Relaxed structures: Pb on BAs(110)

The contact is strained to fit the semiconductor's face, in one or more orientations, and the learned potential PET-MAD chose the terminations. DFT then relaxed each cell, with the semiconductor's middle held.

A periodic cell with two interfaces (As37B30Pb22), relaxed in r2SCAN:
89
Lattice="3.3845 4.7864 0 -6.769 4.7864 0 2.897 -0.5321 35.0767" pbc="T T T"
B -1.692 2.393 0
B 1.692 2.393 0
As -3.385 3.59 0
As 0 3.59 0
B -1.692 7.18 0
As -3.385 8.376 0
B -3.385 4.786 1.692
B 0 4.786 1.692
B 3.385 4.786 1.692
As -5.077 5.983 1.692
As -1.692 5.983 1.692
As 1.692 5.983 1.692
B -1.692 2.393 3.385
B 1.692 2.393 3.385
As -3.385 3.59 3.385
As 0 3.59 3.385
B -1.692 7.18 3.385
As -3.385 8.376 3.385
As -1.689 5.974 5.042
B -3.379 4.78 5.083
B -0.008 4.78 5.098
B 3.379 4.803 5.051
As -5.082 5.994 5.078
As 1.691 5.984 5.089
B -1.703 7.199 6.673
As -3.381 8.382 6.699
B -1.678 2.362 6.816
B 1.682 2.426 6.761
As -3.376 3.576 6.781
As -0.028 3.607 6.831
B -3.403 4.831 8.423
As -5.069 6.033 8.449
As -1.768 6.073 8.358
B 3.545 4.665 8.451
As 1.743 5.863 8.506
B -0.062 4.851 8.566
As -2.531 7.974 9.901
As -3.559 4.043 10.337
As -0.21 4.129 10.542
As -1.845 2.26 10.676
Pb 1.762 2.185 11.268
Pb -1.61 5.67 12.85
Pb 3.875 4.238 13.178
Pb -3.332 3.362 14.529
Pb 1.035 4.961 14.678
Pb 2.322 1.795 14.778
Pb -0.568 2.483 16.373
Pb 4.097 4.133 16.447
Pb -1.714 5.675 16.525
Pb 1.131 4.865 18.187
Pb -3.358 3.257 18.458
Pb 2.291 1.693 18.603
Pb -0.595 2.387 20.301
Pb 3.904 4.05 20.328
Pb -1.558 5.66 20.302
Pb 0.017 8.098 21.993
Pb 2.161 1.673 22.08
Pb 1.146 4.854 22.258
Pb -1.667 5.789 23.616
Pb -0.656 2.428 24.181
Pb 2.748 3.714 25.536
Pb -3.842 3.972 25.612
As 1.096 1.295 26.194
As 1.02 5.841 26.428
As -1.348 5.082 26.871
B 1.177 1.959 28.196
As 2.973 2.969 28.248
B -2.053 6.53 28.34
B 1.195 6.685 28.326
As -0.56 3.146 28.385
As -0.488 7.866 28.355
As 1.172 0.693 29.94
B 2.926 4.216 29.963
B -3.888 4.29 30.013
As 1.226 5.431 29.984
B -0.494 4.275 30.069
As -2.173 5.441 30.059
B 1.205 1.861 31.692
As -0.487 3.058 31.692
As 2.897 3.058 31.692
B -2.18 6.648 31.692
B 1.205 6.648 31.692
As -0.487 7.844 31.692
As 1.205 0.665 33.384
B -3.872 4.254 33.384
B -0.487 4.254 33.384
B 2.897 4.254 33.384
As -2.18 5.451 33.384
As 1.205 5.451 33.384

A periodic cell with two interfaces (As24B20Pb12), relaxed in r2SCAN:
56
Lattice="3.3845 4.7864 0 -3.3845 4.7864 0 -0.4937 0.0214 30.5309" pbc="T T T"
B -1.692 2.393 0
B 1.692 2.393 0
As 0 3.59 0
As 0 8.376 0
B -3.384 4.786 1.692
B 0 4.786 1.692
As -1.692 5.983 1.692
As 1.692 5.983 1.692
B -1.692 2.393 3.384
As 0 3.59 3.384
B -1.692 7.18 3.384
As 0 8.376 3.384
B -3.381 4.817 5.039
B 0.003 4.802 5.049
As -1.683 5.976 5.073
As 1.69 5.978 5.074
As 0.007 3.57 6.688
B -1.679 7.192 6.746
As 0.004 8.376 6.674
B -1.695 2.407 6.751
As -1.641 6.545 8.763
As 1.668 6.548 8.762
Pb 0.054 4.139 9.438
Pb 0.054 9.044 9.405
Pb -0.49 6.415 11.869
Pb -0.5 1.601 11.974
Pb -2.155 4.024 13.585
Pb 1.227 4.022 13.573
Pb -0.44 1.678 15.253
Pb -0.463 6.446 15.259
Pb -2.145 4.031 16.858
Pb 1.243 4.077 16.971
Pb -2.186 6.603 19.424
Pb 1.2 6.669 19.443
As -0.479 4.189 20.08
As -0.504 8.974 20.08
B -0.49 4.819 22.092
B 2.888 4.824 22.09
As -2.183 5.992 22.161
As 1.197 5.997 22.168
B 1.198 2.431 23.803
As -0.491 3.601 23.766
B 1.198 7.225 23.805
As -0.497 8.389 23.764
B -0.494 4.805 25.449
B 2.89 4.804 25.448
As -2.187 5.999 25.468
As 1.198 6.001 25.465
B 1.198 2.415 27.146
As -0.494 3.611 27.146
B 1.198 7.201 27.146
As -0.494 8.398 27.146
B -0.494 4.808 28.839
B 2.891 4.808 28.839
As -2.186 6.004 28.839
As 1.199 6.004 28.839
